Relaxed surfaces of Cs4NaWSnO3F9 (R3m)

Miller indices refer to the conventional cell with roughly a = 6.2 Å, c = 31.0 Å. A slab's termination, or an adsorbate's site, needn't be the most stable one. Unless it was free, the lattice is the bulk crystal's, which may come from another functional.

A (0001) slab (4 Cs, 9 F, 1 Na, 3 O, 1 Sn and 1 W atoms), relaxed in r2SCAN with the first 9 atoms held:
19
Lattice="6.3715 0 0 -3.1858 5.5179 0 0 0 24.665" pbc="T T F"
Cs 3.186 1.839 10.829
O 0 2.09 10.827
O -1.376 4.473 10.827
O 1.376 4.473 10.827
Na 0 0 11.8
Cs 0 3.679 13.655
F 1.356 0.783 13.771
F 5.016 0.783 13.771
F 3.186 3.952 13.771
Cs 0 0 8.199
F -1.307 2.924 8.633
F 1.307 2.924 8.633
F 0 5.188 8.633
W 0 3.679 9.98
Sn 0 0 14.985
F 0 1.633 16.08
F -1.772 4.701 16.08
F 1.772 4.701 16.08
Cs 3.186 1.839 16.173

A (11-20) slab (16 Cs, 36 F, 4 Na, 12 O, 4 Sn and 4 W atoms), relaxed in r2SCAN:
76
Lattice="11.0358 0 0 3.6786 10.4485 0 0 0 28.8107" pbc="T T F"
F 6.577 6.212 8.25
F 8.24 3.817 8.395
O 0.718 0.957 8.456
F 13.861 9.074 8.545
Cs 11.006 3.664 9.469
Cs 3.892 6.602 9.516
Cs 3.509 0.725 9.585
Sn 7.436 5.148 9.613
W 10.953 0.064 9.739
F 5.888 3.875 9.711
F 9.112 6.179 9.69
O 9.357 0.874 9.826
Na 7.496 2.081 9.819
F 5.138 9.13 9.765
Cs 11.213 8.685 9.968
F 8.208 3.959 11.056
F 6.594 6.185 11.078
F 13.926 9.051 11.099
O 0.723 0.833 11.156
F 12.07 6.086 11.223
O 6.277 0.885 11.33
F 2.623 3.821 11.338
F 8.452 9.118 11.451
W 5.478 0.118 12.74
O 3.888 0.927 12.701
F 11.307 3.839 12.715
Sn 1.843 5.056 12.69
F 3.503 6.105 12.709
Na 1.791 1.877 12.841
Cs 5.551 3.795 12.804
Cs 5.438 8.711 12.831
F 10.659 9.157 12.819
Cs 9.196 0.97 12.888
Cs 9.145 6.538 12.855
F 8.397 9.183 14.037
O 6.263 0.981 14.091
F 2.616 3.838 14.067
F 12.048 6.13 14.11
O 0.745 0.981 14.72
F 8.134 3.838 14.743
F 6.53 6.13 14.701
F 13.915 9.183 14.774
Cs 3.678 0.97 15.922
Na 7.309 1.877 15.969
Cs 11.069 3.795 16.007
Cs 3.627 6.538 15.955
Cs 10.956 8.711 15.979
F 5.141 9.157 15.992
W 10.996 0.118 16.071
O 9.406 0.927 16.109
F 5.789 3.839 16.096
Sn 7.361 5.056 16.121
F 9.02 6.105 16.102
F 13.97 9.118 17.359
O 0.759 0.885 17.48
F 8.141 3.821 17.473
F 6.552 6.086 17.588
O 6.241 0.833 17.655
F 12.112 6.185 17.732
F 8.408 9.051 17.712
F 2.69 3.959 17.755
Cs 5.695 8.685 18.842
O 3.839 0.874 18.985
Na 1.978 2.081 18.992
F 10.656 9.13 19.045
W 5.435 0.064 19.071
F 11.406 3.875 19.1
F 3.594 6.179 19.121
Cs 9.027 0.725 19.226
Sn 1.918 5.148 19.198
Cs 5.488 3.664 19.342
Cs 9.409 6.602 19.294
F 8.344 9.074 20.266
O 6.235 0.957 20.355
F 2.722 3.817 20.415
F 12.095 6.212 20.561

A (01-12) slab (8 Cs, 18 F, 2 Na, 6 O, 2 Sn and 2 W atoms), relaxed in r2SCAN with the first 13 atoms held:
38
Lattice="6.3715 0 0 0 11.0772 0 0 0 25.9309" pbc="T T F"
F 0 1.898 11.52
F 1.437 4.296 11.584
F 4.935 4.296 11.584
Cs 3.186 1.697 11.74
O 3.186 9.579 12.299
Cs 0 9.497 12.536
Cs 3.186 6.398 13.395
F 0 6.666 13.857
F 3.186 3.289 14.442
Cs 0 3.746 14.411
F 1.83 0.845 14.51
F 4.541 0.845 14.51
Na 3.186 9.803 14.594
Cs 0 8.12 8.663
F 3.186 8.341 8.687
F 1.358 2.68 9.331
F 5.014 2.68 9.331
F 0 5.17 9.267
Cs 3.186 5.444 9.348
Na 0 0.606 9.609
O 1.788 10.292 10.029
O 4.584 10.292 10.029
Sn 0 3.589 10.449
W 3.186 9.302 10.536
F 1.898 7.705 10.81
F 4.473 7.705 10.81
O 1.38 8.57 15.203
O 4.992 8.57 15.203
Sn 3.186 1.742 15.684
W 0 7.548 15.727
F 1.309 5.982 15.935
F 5.063 5.982 15.935
F 3.186 0.02 16.696
F 1.719 2.441 16.754
F 4.652 2.441 16.754
Cs 0 10.995 16.975
O 0 7.862 17.467
Cs 3.186 7.265 17.68

A (01-15) slab (12 Cs, 27 F, 3 Na, 9 O, 3 Sn and 3 W atoms), relaxed in r2SCAN with the first 25 atoms held:
57
Lattice="6.3715 0 0 3.1858 13.9193 0 0 0 30.4827" pbc="T T F"
O 3.186 6.264 12.506
Cs 6.372 6.1 12.695
Sn 6.372 11.664 12.691
F 6.372 2.981 12.861
F 6.372 9.705 13.053
Cs 3.186 9.436 13.181
F 4.935 11.905 14.009
F 7.808 11.905 14.009
F 1.293 1.501 14.542
F 5.079 1.501 14.542
Na 3.186 5.614 14.717
W 6.372 3.053 14.914
O 1.376 4.193 14.859
O 4.995 4.193 14.859
F 1.83 7.611 15.432
F 4.541 7.611 15.432
F 3.186 9.903 16.283
Cs 6.372 10.338 16.425
Cs 3.186 13.178 16.474
O 6.372 2.618 16.648
Cs 3.186 2.454 16.837
Sn 3.186 8.018 16.833
F 6.372 13.254 17.003
F 3.186 6.059 17.195
Cs 6.372 5.791 17.323
Cs 6.372 5.961 8.622
F 3.186 6.307 8.753
F 1.873 5.009 10.556
F 4.499 5.009 10.556
O 1.784 7.718 10.639
O 4.587 7.718 10.639
W 3.186 6.612 10.745
Na 6.372 9.191 10.75
F 5.008 11.218 11.327
F 7.735 11.218 11.327
F 6.372 13.563 12.183
Cs 3.186 13.91 12.34
Cs 3.186 2.954 12.413
F 4.598 8.224 18.171
F 8.145 8.224 18.171
F 5.058 11.81 18.666
F 7.685 11.81 18.666
Na 6.372 1.95 18.853
O 1.804 0.564 19.003
O 4.567 0.564 19.003
W 6.372 13.339 19.065
F 1.358 3.899 19.586
F 5.014 3.899 19.586
Cs 3.186 6.471 20.415
F 6.372 6.168 20.462
Cs 3.186 12.454 20.762
O 6.372 12.946 20.793
Sn 6.372 4.277 21.011
F 6.372 2.315 21.337
Cs 3.186 2.079 21.529
F 1.479 4.565 22.253
F 4.893 4.565 22.253
